Relaxed structures from a DFT study of an O vacancy in a stack of amorphous Al2O3 between W(110) electrodes

They can include metastable forms and reference structures, such as a clean host or a free molecule. Learned potentials proposed many of the starting structures, and made any amorphous part.

A periodic cell (Al66O98W80), relaxed in r2SCAN:
244
Lattice="10.3903 0 0 -0.9665 10.9352 0 0.3801 0.9624 27.1778" pbc="T T T"
W 9.984 0.804 0.032
W 7.029 4.426 0.007
W 4.126 7.739 0
W 2.109 0.207 0.071
W 1.901 2.974 0.067
W 6.853 7.106 0.103
W 1.355 8.509 0.108
W 9.199 9.021 0.091
W 6.462 9.858 0.111
W 4.373 5.015 0.168
W 0.731 1.962 2.22
W 8.469 2.64 2.178
W 0.461 4.727 2.189
W 8.231 5.368 2.181
W 2.9 6.771 2.239
W 0.238 7.415 2.226
W 2.66 9.477 2.238
W 7.731 10.847 2.235
W 6.033 0.606 2.264
W 3.405 1.261 2.268
W 5.817 3.328 2.256
W 3.127 3.986 2.254
W 5.568 6.079 2.283
W 7.986 8.1 2.265
W 5.296 8.804 2.276
W -0.011 10.169 2.295
W 2.172 0.253 4.492
W 9.9 0.945 4.498
W 7.254 1.606 4.471
W 4.592 2.3 4.482
W 1.923 2.989 4.476
W 9.66 3.672 4.456
W 7.018 4.343 4.455
W 4.334 5.052 4.476
W 1.682 5.726 4.461
W 9.412 6.413 4.487
W 6.761 7.088 4.486
W 4.096 7.785 4.486
W 1.441 8.456 4.497
W 9.175 9.144 4.508
W 6.521 9.818 4.51
W 3.859 10.507 4.51
W 3.384 1.281 6.74
W 0.747 1.947 6.745
W 8.469 2.649 6.719
W 5.796 3.327 6.668
W 3.148 3.992 6.689
W 0.475 4.703 6.694
W 8.195 5.416 6.682
W 5.545 6.049 6.688
W 2.872 6.75 6.73
W 2.644 9.484 6.733
W 6.066 0.59 6.759
W 0.215 7.449 6.754
W 7.971 8.135 6.765
W 5.326 8.789 6.751
W 0.011 10.155 6.773
W 7.746 10.838 6.76
W 9.605 3.747 8.814
W 1.731 5.641 8.836
W 9.909 0.861 8.939
W 7.222 1.694 8.906
W 1.923 3.026 8.938
W 6.997 4.306 8.889
W 4.315 4.981 8.893
W 9.453 6.44 8.948
W 4.08 7.659 8.929
W 3.85 10.421 8.934
W 4.575 2.199 8.968
W 6.79 7.085 8.968
W 1.294 11.093 9.018
W 1.523 8.476 9.056
W 9.164 9.18 9.063
W 6.526 9.765 9.056
O 0.196 2.493 10.128
O 8.267 0.536 10.347
O 2.902 1.838 10.326
O 0.807 6.851 10.284
O 5.1 10.013 10.54
Al 5.628 3.551 11.12
Al 5.263 6.481 11.147
Al 8.095 4.977 11.175
Al 5.865 0.699 11.316
Al 7.799 7.74 11.312
O 8.635 9.308 11.255
Al 2.138 7.075 11.598
Al 1.946 10.1 11.618
Al 0.079 2.732 11.863
O 6.351 5.032 12.101
O 3.693 6.133 12.115
O 8.76 6.467 12.145
Al 3.009 1.892 12.204
O 6.305 2.215 12.175
O 9.397 4.08 12.164
Al 7.93 10.704 12.199
O 1.718 3.2 12.322
O 4.173 3.384 12.349
O 3.407 11.222 12.32
O 1.919 0.445 12.414
O 9.84 1.266 12.522
O 6.215 7.498 12.547
O 1.622 8.579 12.605
O 1.321 5.856 12.666
Al 2.744 4.649 12.832
Al 10.03 5.544 12.966
Al 6.059 9.167 13.376
Al 0.73 0.537 13.742
Al 5.342 2.648 13.685
Al 6.149 5.874 13.669
O 8.869 10.255 13.904
O 4.361 9.366 14.024
O 3.684 1.747 14.245
Al 0.918 8.552 14.283
Al 3.759 11.086 14.371
O 6.137 1.234 14.542
O 0.858 2.179 14.597
O 5.629 4.191 14.574
O 2.892 4.359 14.594
O 9.963 5.094 14.672
O 4.877 6.629 14.746
O 0.921 10.257 14.813
O 8.191 3.096 14.906
O 7.459 5.998 14.899
O 9.746 7.838 14.933
O 6.919 8.614 14.884
Al 9.923 3.334 15.058
Al 3.885 8.057 15.145
Al 8.553 9.196 15.242
O 2.163 7.75 15.251
Al 2.569 2.669 15.379
Al 7.467 1.57 15.734
Al 7.053 4.282 15.803
Al 4.144 4.978 15.825
Al 9.139 6.307 15.797
Al 6.286 7.262 15.976
O 3.382 10.591 16.154
O 9.216 1.292 16.394
Al 1.611 10.503 16.463
O 4.893 8.362 16.612
O 2.02 1.248 16.685
O 6.589 2.795 16.742
O 0.339 3.443 16.699
O 3.57 3.42 16.728
O 6.183 10.981 16.725
O 5.841 5.472 16.764
O 3.235 6.121 16.925
O 8.764 9.677 16.929
Al 1.731 7.21 17.023
Al 0.375 1.717 17.136
O 8.353 4.944 17.051
O 0.165 6.231 17.14
O 7.694 7.313 17.152
Al 4.798 10.04 17.196
O 1.299 9.004 17.328
Al 9.954 4.625 17.726
Al 7.735 11.066 17.743
Al 6.934 5.813 18.186
Al 8.48 8.52 18.314
Al 6.431 2.575 18.428
Al 3.394 3.112 18.44
Al 3.764 6.356 18.646
O 10.347 0.888 18.662
O 2.348 7.396 18.816
O 7.775 1.501 18.886
O 4.766 2.027 18.893
O 5.478 6.761 19.014
O 7.371 9.76 18.992
O 4.668 10.258 18.967
O 6.644 4.236 19.133
O 9.786 3.752 19.215
Al 1.42 8.9 19.188
O 1.827 10.747 19.153
O 1.918 2.588 19.289
O 3.531 4.69 19.274
O -0.343 8.342 19.311
O 7.96 6.987 19.608
Al 1.408 0.898 19.713
Al 3.553 11.379 19.77
Al 8.899 2.176 20.136
Al 6.279 10.476 20.239
Al 0.754 3.767 20.441
Al 9.578 7.072 20.446
Al 6.323 7.301 20.447
Al 6.511 4.153 20.894
O 0.119 5.571 20.905
Al 3.578 4.73 21.068
O 1.831 8.81 21.056
O 5.085 11.674 21.085
O 10.376 2.353 21.156
O 6.096 8.873 21.223
O 7.656 11.503 21.185
O 3.637 0.774 21.318
O 7.681 2.949 21.276
O 3.711 6.436 21.258
O 0.114 10.984 21.251
O 4.895 3.576 21.416
O 6.593 5.841 21.471
O 2.142 3.882 21.614
Al 1.632 10.371 21.907
Al 2.736 7.619 22.063
Al 4.748 1.894 22.156
O 9.478 7.52 22.159
Al 10.277 0.922 22.33
Al 7.403 1.369 22.359
Al -0.055 5.927 22.69
O 3.859 8.818 22.812
Al 7.168 6.079 23.115
Al 5.738 9.058 23.062
O 8.656 5.154 23.209
O 1.552 6.727 23.165
O 6.076 2.105 23.334
Al 2.073 3.245 23.299
O 6.378 10.694 23.412
O 1.16 1.688 23.482
O 8.914 1.903 23.472
O 7.187 7.851 23.464
Al 8.904 8.527 23.541
O 9.019 10.314 23.47
O 3.585 2.076 23.633
O 1.839 10.263 23.667
O 0.512 4.389 23.76
Al 9.206 3.648 24.071
O 3.061 4.577 24.054
O 5.76 5.711 24.074
Al 3.413 9.523 24.439
Al 7.74 11.084 24.503
Al 1.347 11.76 24.579
Al 1.789 5.686 24.669
Al 5.072 1.974 24.818
O 5.11 8.676 24.813
O 9.659 7.632 24.866
Al 4.545 4.722 25.062
O 3.998 11.116 25.063
Al 5.783 7.098 25.279
O 8.505 4.035 25.71
O 2.794 8.539 25.842
O 7.862 9.744 25.838
O 8.626 1.31 25.924
W 9.873 7.318 26.71
W 7.606 2.639 27.144
W 2.077 6.637 27.107
W 5.035 3.204 27.172
W 10.072 4.589 27.16
W 4.243 11.411 27.15

A periodic cell (Al66O98W80), relaxed in r2SCAN:
244
Lattice="10.3903 0 0 -0.9665 10.9352 0 0.3801 0.9624 27.1778" pbc="T T T"
W 9.995 0.83 0.032
W 4.662 2.261 -0.002
W 7.039 4.45 0.016
W 4.136 7.756 0.007
W 2.118 0.229 0.072
W 1.91 2.994 0.072
W 6.861 7.131 0.112
W 1.361 8.531 0.112
W 9.209 9.046 0.095
W 6.469 9.883 0.116
W 4.38 5.039 0.172
W 0.737 1.989 2.221
W 8.475 2.668 2.183
W 0.465 4.755 2.191
W 8.238 5.394 2.191
W 2.904 6.795 2.248
W 0.244 7.442 2.232
W 2.667 9.504 2.242
W 7.735 10.874 2.239
W 6.042 0.634 2.267
W 3.413 1.287 2.267
W 5.826 3.357 2.258
W 3.134 4.016 2.26
W 5.573 6.105 2.29
W 7.992 8.125 2.272
W 5.3 8.829 2.281
W -0.006 10.197 2.295
W 2.177 0.288 4.494
W 9.906 0.98 4.496
W 7.261 1.643 4.47
W 4.599 2.335 4.481
W 1.934 3.03 4.47
W 9.675 3.705 4.463
W 7.023 4.383 4.466
W 4.347 5.085 4.484
W 1.693 5.765 4.474
W 9.421 6.446 4.495
W 6.768 7.124 4.501
W 4.104 7.817 4.496
W 1.444 8.488 4.497
W 9.181 9.175 4.512
W 6.53 9.85 4.511
W 3.865 10.536 4.507
W 6.082 0.632 6.74
W 3.387 1.335 6.723
W 0.746 1.982 6.746
W 8.467 2.693 6.715
W 5.811 3.356 6.681
W 3.153 4.03 6.696
W 0.484 4.742 6.705
W 8.206 5.452 6.692
W 5.542 6.092 6.721
W 2.882 6.781 6.739
W 2.656 9.513 6.736
W 0.227 7.489 6.767
W 7.98 8.174 6.776
W 5.323 8.81 6.76
W 0.023 10.19 6.76
W 7.747 10.864 6.751
W 9.612 3.783 8.824
W 1.774 5.698 8.845
W 9.967 0.955 8.861
W 7.223 1.66 8.94
W 1.963 3.091 8.943
W 7.005 4.321 8.905
W 4.331 5.041 8.896
W 3.843 10.517 8.857
W 4.59 2.232 8.954
W 9.477 6.473 8.966
W 6.855 7.077 8.982
W 1.523 8.519 9.05
W 6.561 9.824 9.045
W 1.312 11.123 9.021
W 4.154 7.819 9.057
W 9.149 9.27 9.099
O 0.226 2.52 10.108
O 2.932 1.867 10.32
O 0.822 6.896 10.294
O 4.852 9.544 10.306
O 6.747 11.292 10.695
Al 5.646 3.51 11.131
Al 8.112 4.979 11.184
Al 5.298 6.421 11.162
Al 5.989 0.547 11.345
Al 7.824 7.747 11.328
O 8.659 9.32 11.295
Al 2.148 7.062 11.608
Al 1.983 10.066 11.618
Al 0.076 2.712 11.85
O 6.379 4.983 12.116
O 3.704 6.11 12.121
Al 3.009 1.896 12.192
O 6.258 2.155 12.173
O 9.402 4.061 12.173
O 8.781 6.461 12.156
Al 7.859 10.67 12.223
O 1.712 3.186 12.312
O 4.17 3.374 12.345
O 3.478 11.09 12.307
O 9.839 1.214 12.44
O 0.992 11.362 12.403
O 6.216 7.435 12.57
O 1.634 8.554 12.614
O 1.328 5.837 12.665
Al 2.75 4.63 12.828
Al 10.04 5.524 12.975
Al 6.039 9.087 13.41
Al 0.721 0.507 13.703
Al 5.34 2.607 13.682
Al 6.149 5.827 13.683
O 8.814 10.28 13.931
O 4.35 9.294 14.06
O 3.687 1.703 14.208
Al 0.915 8.516 14.281
Al 3.774 11.029 14.353
O 6.138 1.196 14.548
O 0.843 2.149 14.563
O 5.628 4.15 14.58
O 2.889 4.323 14.59
O 9.965 5.072 14.678
O 4.873 6.58 14.764
O 0.897 10.223 14.797
O 8.191 3.063 14.906
O 7.457 5.96 14.91
O 9.735 7.821 14.928
O 6.918 8.569 14.91
Al 9.923 3.308 15.052
Al 3.871 7.995 15.18
O 2.145 7.712 15.261
Al 8.545 9.182 15.25
Al 2.567 2.63 15.362
Al 7.467 1.537 15.74
Al 7.055 4.247 15.81
Al 4.142 4.943 15.825
Al 9.132 6.285 15.801
Al 6.283 7.224 15.995
O 3.376 10.566 16.147
O 9.213 1.269 16.407
Al 1.604 10.476 16.441
O 4.887 8.325 16.636
O 2.012 1.222 16.66
O 6.592 2.763 16.75
O 0.344 3.414 16.69
O 3.568 3.386 16.721
O 6.184 10.948 16.731
O 5.842 5.438 16.777
O 3.234 6.099 16.922
O 8.765 9.652 16.939
Al 1.722 7.189 17.033
Al 0.374 1.69 17.139
O 8.356 4.912 17.054
O 0.161 6.208 17.143
O 7.7 7.281 17.162
Al 4.79 10.015 17.198
O 1.299 8.99 17.329
Al 9.959 4.597 17.72
Al 7.735 11.041 17.75
Al 6.94 5.786 18.194
Al 8.482 8.497 18.324
Al 6.435 2.553 18.437
Al 3.4 3.098 18.439
Al 3.772 6.344 18.64
O 10.352 0.87 18.669
O 2.353 7.382 18.814
O 7.776 1.476 18.896
O 4.769 2.014 18.898
O 5.487 6.741 19.019
O 7.374 9.739 19.002
O 4.666 10.244 18.971
O 6.654 4.215 19.14
O 9.795 3.734 19.216
Al 1.426 8.891 19.19
O 1.827 10.737 19.164
O 1.924 2.575 19.287
O 3.537 4.678 19.272
O -0.335 8.327 19.315
O 7.967 6.977 19.617
Al 1.409 0.89 19.728
Al 3.553 11.366 19.774
Al 8.909 2.159 20.137
Al 6.284 10.469 20.243
Al 0.761 3.757 20.443
Al 9.585 7.062 20.453
Al 6.328 7.293 20.451
Al 6.521 4.143 20.902
O 0.122 5.559 20.91
Al 3.586 4.722 21.066
O 1.842 8.8 21.06
O 5.09 11.666 21.09
O 10.392 2.333 21.151
O 6.099 8.864 21.23
O 7.664 11.493 21.192
O 3.643 0.767 21.325
O 7.695 2.939 21.279
O 3.717 6.428 21.261
O 0.12 10.968 21.263
O 4.903 3.569 21.418
O 6.601 5.832 21.476
O 2.15 3.876 21.617
Al 1.643 10.361 21.912
Al 2.746 7.612 22.069
Al 4.754 1.889 22.159
O 9.484 7.514 22.166
Al 10.287 0.914 22.338
Al 7.411 1.364 22.362
Al -0.047 5.92 22.695
O 3.866 8.813 22.82
Al 7.176 6.079 23.119
Al 5.746 9.059 23.066
O 8.663 5.151 23.215
O 1.557 6.724 23.169
O 6.084 2.107 23.336
Al 2.08 3.247 23.306
O 6.386 10.695 23.417
O 1.169 1.688 23.487
O 8.922 1.902 23.476
O 7.194 7.851 23.474
Al 8.911 8.529 23.543
O 9.025 10.315 23.479
O 3.592 2.079 23.637
O 1.85 10.264 23.673
O 0.518 4.388 23.764
Al 9.213 3.648 24.08
O 3.067 4.582 24.061
O 5.767 5.719 24.08
Al 3.424 9.53 24.445
Al 7.746 11.093 24.508
Al 1.359 11.762 24.582
Al 1.796 5.692 24.677
Al 5.08 1.986 24.821
O 5.12 8.688 24.822
O 9.666 7.647 24.875
Al 4.55 4.738 25.068
O 4.006 11.126 25.068
Al 5.799 7.111 25.283
O 8.51 4.051 25.716
O 7.864 9.762 25.847
O 8.634 1.328 25.927
O 2.8 8.554 25.851
W 9.883 7.341 26.717
W 2.087 6.663 27.107
W 7.618 2.663 27.15
W 10.087 4.615 27.161
W 4.25 11.43 27.154

A periodic cell (Al66O98W80), relaxed in HSE06:
244
Lattice="10.3903 0 0 -0.9665 10.9352 0 0.3801 0.9624 27.1778" pbc="T T T"
W 9.989 0.825 0.043
W 4.667 2.255 0.007
W 9.702 3.64 0.008
W 7.04 4.448 0.03
W 4.124 7.756 0.004
W 2.112 0.214 0.09
W 1.899 2.994 0.092
W 6.857 7.131 0.121
W 1.357 8.519 0.119
W 9.204 9.037 0.108
W 6.475 9.885 0.121
W 4.374 5.035 0.18
W 0.736 1.98 2.225
W 8.474 2.66 2.187
W 0.456 4.751 2.194
W 8.23 5.385 2.196
W 0.245 7.433 2.239
W 2.668 9.497 2.246
W 7.734 10.865 2.243
W 6.038 0.628 2.271
W 3.411 1.278 2.265
W 5.822 3.348 2.262
W 3.129 4.008 2.26
W 5.569 6.099 2.291
W 2.901 6.788 2.25
W 7.992 8.112 2.271
W 5.296 8.823 2.279
W -0.009 10.189 2.298
W 2.175 0.277 4.492
W 9.902 0.97 4.496
W 7.258 1.629 4.467
W 4.595 2.324 4.477
W 1.932 3.019 4.468
W 9.672 3.692 4.463
W 7.019 4.37 4.464
W 4.345 5.073 4.481
W 1.69 5.755 4.474
W 9.416 6.436 4.496
W 6.764 7.114 4.499
W 4.103 7.805 4.488
W 1.44 8.477 4.491
W 9.179 9.165 4.51
W 6.528 9.838 4.506
W 3.862 10.524 4.502
W 6.08 0.622 6.731
W 3.388 1.324 6.716
W 0.741 1.965 6.739
W 8.464 2.683 6.707
W 5.811 3.343 6.673
W 3.152 4.012 6.69
W 0.479 4.729 6.698
W 8.203 5.438 6.684
W 5.54 6.073 6.71
W 2.878 6.763 6.724
W 5.322 8.792 6.749
W 2.655 9.5 6.724
W 7.744 10.849 6.745
W 0.221 7.48 6.762
W 7.977 8.16 6.771
W 0.02 10.179 6.75
W 9.958 0.947 8.848
W 9.611 3.762 8.809
W 1.772 5.686 8.826
W 3.836 10.492 8.846
W 7.215 1.634 8.918
W 1.962 3.071 8.93
W 7.006 4.306 8.896
W 4.324 5.026 8.88
W 4.579 2.211 8.954
W 9.478 6.456 8.954
W 6.864 7.059 8.967
W 4.149 7.804 9.022
W 1.509 8.497 9.022
W 6.542 9.819 9.038
W 1.308 11.104 9.001
W 9.133 9.27 9.103
O 0.227 2.513 10.088
O 4.824 9.427 10.224
O 2.918 1.862 10.303
O 0.813 6.877 10.265
O 6.673 11.249 10.707
Al 5.628 3.543 11.125
Al 8.102 4.961 11.173
Al 5.301 6.427 11.163
Al 5.94 0.677 11.301
Al 7.813 7.737 11.318
O 8.662 9.306 11.261
Al 2.139 7.053 11.585
Al 1.999 10.072 11.602
Al 0.073 2.695 11.835
O 6.357 5.005 12.114
O 3.693 6.12 12.101
O 8.778 6.442 12.132
Al 3.006 1.9 12.18
O 6.262 2.215 12.184
O 9.398 4.044 12.16
Al 7.856 10.642 12.219
O 1.704 3.18 12.306
O 4.155 3.381 12.34
O 3.495 11.113 12.29
O 9.843 1.189 12.418
O 1.008 11.36 12.398
O 1.321 5.832 12.647
O 6.217 7.437 12.573
O 1.646 8.553 12.594
Al 2.745 4.63 12.816
Al 10.036 5.507 12.954
Al 6.066 9.09 13.415
Al 0.73 0.501 13.69
Al 5.332 2.628 13.688
Al 6.152 5.844 13.687
O 8.843 10.264 13.924
O 4.373 9.314 14.056
O 3.695 1.707 14.207
Al 0.931 8.518 14.269
Al 3.795 11.044 14.352
O 6.145 1.218 14.546
O 0.839 2.142 14.558
O 5.627 4.166 14.585
O 2.893 4.324 14.58
O 9.965 5.064 14.66
O 4.879 6.595 14.769
O 0.913 10.221 14.786
O 8.192 3.07 14.915
O 7.463 5.965 14.914
O 9.752 7.818 14.925
O 6.934 8.564 14.918
Al 9.922 3.304 15.05
Al 3.888 8.02 15.179
O 2.163 7.731 15.26
Al 8.561 9.177 15.25
Al 2.569 2.632 15.356
Al 7.468 1.553 15.747
Al 7.059 4.261 15.815
Al 4.141 4.951 15.82
Al 9.15 6.278 15.787
Al 6.291 7.227 16.002
O 3.387 10.567 16.138
O 9.215 1.27 16.404
Al 1.614 10.475 16.426
O 2.018 1.219 16.649
O 4.896 8.338 16.636
O 0.345 3.411 16.682
O 3.558 3.395 16.719
O 6.185 10.967 16.737
O 6.597 2.779 16.756
O 5.846 5.449 16.779
O 3.239 6.105 16.921
O 8.759 9.65 16.941
Al 1.731 7.199 17.027
Al 0.38 1.687 17.126
O 8.367 4.925 17.051
O 0.176 6.205 17.124
O 7.69 7.285 17.183
Al 4.799 10.026 17.199
O 1.307 8.999 17.331
Al 9.97 4.6 17.711
Al 7.74 11.048 17.75
Al 6.941 5.798 18.196
Al 8.479 8.503 18.331
Al 6.444 2.564 18.442
Al 3.401 3.105 18.438
Al 3.773 6.347 18.637
O 10.367 0.872 18.658
O 2.36 7.39 18.807
O 7.788 1.492 18.899
O 4.775 2.026 18.897
O 5.485 6.74 19.029
O 7.381 9.756 19.008
O 4.673 10.26 18.969
O 6.662 4.225 19.145
O 9.815 3.747 19.211
Al 1.429 8.894 19.19
O 1.835 10.737 19.174
O 1.934 2.576 19.296
O 3.532 4.684 19.272
O -0.331 8.321 19.317
O 7.965 6.993 19.634
Al 1.418 0.892 19.721
Al 3.56 11.378 19.773
Al 8.906 2.168 20.149
Al 6.286 10.477 20.247
Al 0.762 3.759 20.446
Al 9.582 7.066 20.463
Al 6.327 7.296 20.459
Al 6.518 4.151 20.903
O 0.112 5.563 20.921
Al 3.58 4.727 21.065
O 1.844 8.807 21.066
O 5.099 11.673 21.09
O 10.383 2.348 21.159
O 6.094 8.869 21.233
O 7.667 11.504 21.201
O 3.657 0.771 21.326
O 7.688 2.947 21.284
O 3.706 6.429 21.266
O 0.129 10.99 21.267
O 4.9 3.578 21.417
O 6.6 5.836 21.486
O 2.146 3.884 21.624
Al 1.65 10.372 21.911
Al 2.742 7.615 22.074
Al 4.755 1.899 22.161
O 9.479 7.514 22.176
Al 10.289 0.927 22.343
Al 7.41 1.369 22.366
Al -0.051 5.918 22.7
O 3.864 8.808 22.837
Al 7.173 6.083 23.13
Al 5.741 9.063 23.073
O 8.658 5.155 23.234
O 1.551 6.725 23.171
O 6.079 2.105 23.337
Al 2.076 3.253 23.314
O 6.389 10.696 23.424
O 1.17 1.695 23.496
O 8.919 1.911 23.492
O 7.188 7.856 23.476
Al 8.901 8.534 23.542
O 9.022 10.318 23.484
O 3.593 2.085 23.64
O 1.858 10.276 23.675
O 0.512 4.394 23.777
Al 9.212 3.658 24.102
O 3.058 4.581 24.078
O 5.766 5.723 24.092
Al 3.422 9.534 24.457
Al 7.748 11.098 24.515
Al 1.363 11.77 24.59
Al 1.795 5.703 24.681
Al 5.078 1.986 24.824
O 5.115 8.691 24.837
O 9.656 7.648 24.878
Al 4.545 4.738 25.079
O 4.012 11.129 25.08
Al 5.783 7.109 25.291
O 8.506 4.061 25.745
O 8.637 1.327 25.945
O 2.807 8.548 25.868
O 7.868 9.766 25.867
W 9.87 7.358 26.697
W 2.084 6.661 27.109
W 7.62 2.658 27.158
W 4.247 11.428 27.153
